Relaxed crystal structures

Gd3AlN (Pm-3m), relaxed in r2SCAN:
{"group": "Pm-3m", "cell": {"a": 4.832}, "sites": [["Gd", "3c", 0, 0.5, 0.5], ["Al", "1a", 0, 0, 0], ["N", "1b", 0.5, 0.5, 0.5]]}

ThSn3N (R-3m), relaxed in PBE:
{"group": "R-3m", "cell": {"a": 4.089, "c": 53.44}, "sites": [["Th", "6c", 0, 0, 0.3064], ["N", "6c", 0, 0, 0.3504], ["Sn", "6c", 0, 0, 0.076], ["Sn", "6c", 0, 0, 0.4424], ["Sn", "6c", 0, 0, 0.1842]]}

ThSn3N (R-3m), relaxed in r2SCAN:
{"group": "R-3m", "cell": {"a": 4.088, "c": 52.637}, "sites": [["Th", "6c", 0, 0, 0.306], ["N", "6c", 0, 0, 0.3506], ["Sn", "6c", 0, 0, 0.077], ["Sn", "6c", 0, 0, 0.4426], ["Sn", "6c", 0, 0, 0.1839]]}

ThAu3N (P4/nmm), relaxed in r2SCAN:
{"group": "P4/nmm", "origin": 2, "cell": {"a": 4.036, "c": 12.025}, "sites": [["Th", "2c", 0.25, 0.25, 0.0975], ["N", "2a", 0.75, 0.25, 0], ["Au", "4f", 0.75, 0.25, 0.3165], ["Au", "2c", 0.25, 0.25, 0.5018]]}

ThSn3N (P4/nmm), no spin, relaxed in r2SCAN:
{"group": "P4/nmm", "origin": 2, "cell": {"a": 4.293, "c": 14.025}, "sites": [["Th", "2c", 0.25, 0.25, 0.0756], ["N", "2a", 0.75, 0.25, 0], ["Sn", "4f", 0.75, 0.25, 0.2796], ["Sn", "2c", 0.25, 0.25, 0.4394]]}

ThGa3N (P4/nmm), relaxed in r2SCAN:
{"group": "P4/nmm", "origin": 2, "cell": {"a": 4.124, "c": 11.683}, "sites": [["Th", "2c", 0.25, 0.25, 0.0968], ["N", "2a", 0.75, 0.25, 0], ["Ga", "4f", 0.75, 0.25, 0.3288], ["Ga", "2c", 0.25, 0.25, 0.5009]]}

ThAs3N (P21/m), relaxed in r2SCAN:
{"group": "P2_1/m", "cell": {"a": 4.266, "b": 3.915, "c": 13.237, "beta": 87.99}, "sites": [["Th", "2e", 0.2377, 0.25, 0.0865], ["N", "2e", 0.7476, 0.25, 0.0113], ["As", "2e", 0.6685, 0.25, 0.2959], ["As", "2e", 0.0424, 0.75, 0.2761], ["As", "2e", 0.687, 0.25, 0.4849]]}
